Relaxed structures: P21/c HfO2(111) on R-3m LaCuO2(01-12)

1 cell of HfO2(111) on 2 of LaCuO2(01-12), with [01-1] along [20-2-1]; the film is strained by −1.3% and −3.5% in the plane and +2.1% along its normal. The learned potential PET-MAD placed the film on the substrate, for up to three pairs of terminations. DFT then relaxed up to 6 Å on each side of the interface, with the rest of the substrate held and the rest of the film rigid, and the same atoms of each slab alone.

The strained slab of P21/c HfO2(111) alone (28 Hf and 56 O atoms), relaxed in r2SCAN+rVV10:
84
Lattice="3.8319 6.0539 0 -3.8319 6.0539 0 0 0 33.6" pbc="T T F"
O -0.707 9.329 7.039
O 0.31 6.55 7.305
O 3.489 6.177 7.393
O -1.523 3.414 7.555
Hf 0.513 10.511 8.037
Hf 2.084 7.349 8.09
Hf -0.012 4.712 8.349
Hf -1.179 7.849 8.263
O -1.745 5.843 8.704
O 1.095 3.034 8.794
O 0.459 8.556 9.206
O 1.384 5.782 9.404
O -0.784 1.507 9.87
O 0.14 10.885 10.093
O -0.632 4.237 10.305
O -1.527 7.635 10.511
Hf 0.508 2.646 10.895
Hf -1.925 5.639 10.98
Hf 2.388 6.028 11.138
Hf -0.021 8.994 11.22
O 2.002 4.024 11.594
O 1.141 7.455 11.821
O 0.358 0.751 12.007
O 1.171 10.194 12.314
O -0.779 5.74 12.67
O 0.041 3.061 12.981
O -0.777 8.45 13.182
O 2.216 5.838 13.387
Hf 0.415 6.931 13.793
Hf 1.821 3.841 13.863
Hf -1.52 4.245 14
Hf -0.113 1.155 14.069
O 1.917 8.303 14.473
O -2.754 5.691 14.679
O 0.261 5.027 14.88
O 1.081 2.348 15.192
O -0.857 10.005 15.54
O -0.037 7.325 15.851
O 2.977 6.661 16.052
O -1.694 4.049 16.257
Hf 1.744 8.106 16.732
Hf 0.337 11.196 16.663
Hf -0.191 5.42 16.939
Hf -1.597 8.51 16.869
O -1.992 6.514 17.343
O 1.001 3.902 17.548
O 0.183 9.293 17.75
O 1.003 6.613 18.061
O -0.934 2.162 18.409
O -0.115 11.591 18.72
O -0.932 4.872 18.921
O -1.771 8.314 19.127
Hf 0.259 3.353 19.532
Hf -2.166 6.317 19.602
Hf 2.157 6.721 19.739
Hf -0.268 9.685 19.808
O 1.762 4.725 20.212
O 0.923 8.167 20.418
O 0.105 1.45 20.619
O -2.906 4.824 20.931
O -1.031 6.43 21.292
O -0.205 3.758 21.598
O -0.986 9.172 21.784
O 1.975 6.541 22.01
Hf 0.171 7.626 22.382
Hf 1.589 4.538 22.468
Hf -1.757 4.925 22.623
Hf -0.358 1.863 22.714
O 1.682 8.98 23.091
O -3.061 6.314 23.302
O -0.001 5.732 23.508
O 0.942 2.999 23.733
O 2.573 4.796 24.216
O -0.308 8.066 24.397
O -0.934 1.486 24.824
O -1.937 4.716 24.907
Hf -3.67 5.848 25.257
Hf 1.329 8.764 25.343
Hf 1.897 3.217 25.521
Hf -0.359 6.101 25.57
O -2.154 7.141 26.058
O 0.496 4.392 26.233
O -0.158 10.065 26.302
O 0.856 7.29 26.574
